Relaxed surfaces of Sr4IrO6 (R-3c)

Miller indices refer to the conventional cell with roughly a = 9.7 Å, c = 11.9 Å. A slab's termination, or an adsorbate's site, needn't be the most stable one. Unless it was free, the lattice is the bulk crystal's, which may come from another functional.

A (11-20) slab with H added as an adsorbate (HIr4O24Sr16, net moment 2.9 μB), relaxed in RPBE with the first 26 atoms held:
45
Lattice="7.0141 0 0 -0.1267 9.8737 0 0 0 24.0374" pbc="T T F"
O 0.408 6.019 6.649
O 2.909 8.792 6.649
Sr 1.027 0.694 6.721
Sr 2.417 4.243 6.721
Sr 5.166 7.405 7.12
O 3.04 1.832 7.31
O 0.404 3.104 7.311
O 4.79 4.95 7.645
O 5.542 9.86 7.645
Sr 5.229 2.468 8.033
Sr 1.659 7.405 8.236
Ir 3.594 0.001 8.254
Ir 6.864 4.936 8.254
O 1.84 5.003 8.958
O 1.478 9.807 8.958
O 6.49 6.697 9.305
O 3.841 8.114 9.305
Sr 1.722 2.468 9.737
O 4.116 1.12 9.928
O 6.342 3.817 9.928
Sr 4.239 5.564 10.127
Sr 6.092 9.246 10.127
Sr 0.732 5.564 11.411
Sr 2.585 9.246 11.411
O 0.609 1.12 11.609
O 2.834 3.817 11.609
Sr 5.227 2.467 11.78
O 3.049 6.726 12.233
O 0.365 8.09 12.263
O 5.374 5.001 12.575
O 4.963 9.799 12.608
Ir 0.099 0.021 13.302
Ir 3.389 4.938 13.278
Sr 5.219 7.405 13.309
Sr 1.686 2.503 13.474
O 1.292 4.959 13.895
O 2.136 0.016 13.97
O 3.897 3.093 14.218
O 6.559 1.818 14.324
Sr 1.794 7.327 14.358
Sr 4.421 0.777 14.761
Sr 5.913 4.243 14.828
O 3.991 6.049 14.906
O 6.45 8.781 15.107
H -0.103 9.325 15.766

A (11-20) slab with H added as an adsorbate (HIr4O24Sr16, net moment 3 μB), relaxed in r2SCAN with the first 22 atoms held:
45
Lattice="6.8541 0 0 -0.0505 9.7024 0 0 0 23.8981" pbc="T T F"
O 0.386 6.007 6.64
O 2.835 8.72 6.639
Sr 0.909 0.749 6.714
Sr 2.364 4.274 6.714
Sr 5.038 7.363 7.078
O 2.911 1.877 7.321
O 0.362 3.147 7.32
O 5.49 0.074 7.604
O 4.637 4.949 7.604
Sr 5.064 2.512 8.045
Ir 3.441 0.087 8.225
Ir 6.685 4.937 8.225
Sr 1.611 7.363 8.222
O 1.479 0.018 8.94
O 1.793 5.006 8.94
O 6.319 6.656 9.26
O 3.757 8.07 9.259
Sr 1.636 2.512 9.677
O 3.968 1.184 9.875
O 6.159 3.839 9.874
Sr 4.106 5.55 10.057
Sr 5.97 9.176 10.057
Sr 0.71 5.575 11.277
Sr 2.558 9.164 11.323
O 0.516 1.173 11.504
O 2.728 3.811 11.477
Sr 5.041 2.517 11.731
O 2.903 6.704 12.148
O 0.323 8.047 12.149
O 4.909 0.004 12.468
O 5.286 4.987 12.502
Ir 0.008 0.094 13.165
Ir 3.32 4.923 13.175
Sr 5.027 7.34 13.23
Sr 1.646 2.494 13.292
O 2.069 0.119 13.765
O 6.346 1.898 14.071
O 3.752 3.085 14.158
O 1.324 4.91 14.178
Sr 1.655 7.491 14.278
Sr 4.348 0.752 14.693
Sr 5.632 4.235 14.821
O 6.289 8.74 14.766
O 3.814 6.006 14.868
H 1.881 4.906 14.98

A (11-20) slab with H added as an adsorbate (HIr4O24Sr16, net moment 3 μB), relaxed in HSE06+D4 with the first 22 atoms held:
45
Lattice="6.8541 0 0 -0.0505 9.7024 0 0 0 23.8981" pbc="T T F"
O 0.386 6.007 6.64
O 2.835 8.72 6.639
Sr 0.909 0.749 6.714
Sr 2.364 4.274 6.714
Sr 5.038 7.363 7.078
O 2.911 1.877 7.321
O 0.362 3.147 7.32
O 5.49 0.074 7.604
O 4.637 4.949 7.604
Sr 5.064 2.512 8.045
Ir 3.441 0.087 8.225
Ir 6.685 4.937 8.225
Sr 1.611 7.363 8.222
O 1.479 0.018 8.94
O 1.793 5.006 8.94
O 6.319 6.656 9.26
O 3.757 8.07 9.259
Sr 1.636 2.512 9.677
O 3.968 1.184 9.875
O 6.159 3.839 9.874
Sr 4.106 5.55 10.057
Sr 5.97 9.176 10.057
Sr 0.682 5.559 11.292
Sr 2.512 9.193 11.307
O 0.504 1.199 11.478
O 2.738 3.849 11.502
Sr 5.075 2.496 11.676
O 2.944 6.658 12.095
O 0.337 8.01 12.112
O 4.864 0.005 12.448
O 5.204 5.003 12.428
Ir 6.852 0.102 13.132
Ir 3.261 4.932 13.125
Sr 5.073 7.375 13.124
Sr 1.573 2.518 13.29
O 1.218 4.948 13.729
O 2.016 0.1 13.796
O 3.733 3.158 14.036
O 6.318 1.898 14.122
Sr 1.683 7.323 14.149
Sr 4.236 0.846 14.566
Sr 5.775 4.249 14.621
O 3.837 6.019 14.68
O 6.266 8.714 14.891
H 6.717 9.236 15.557
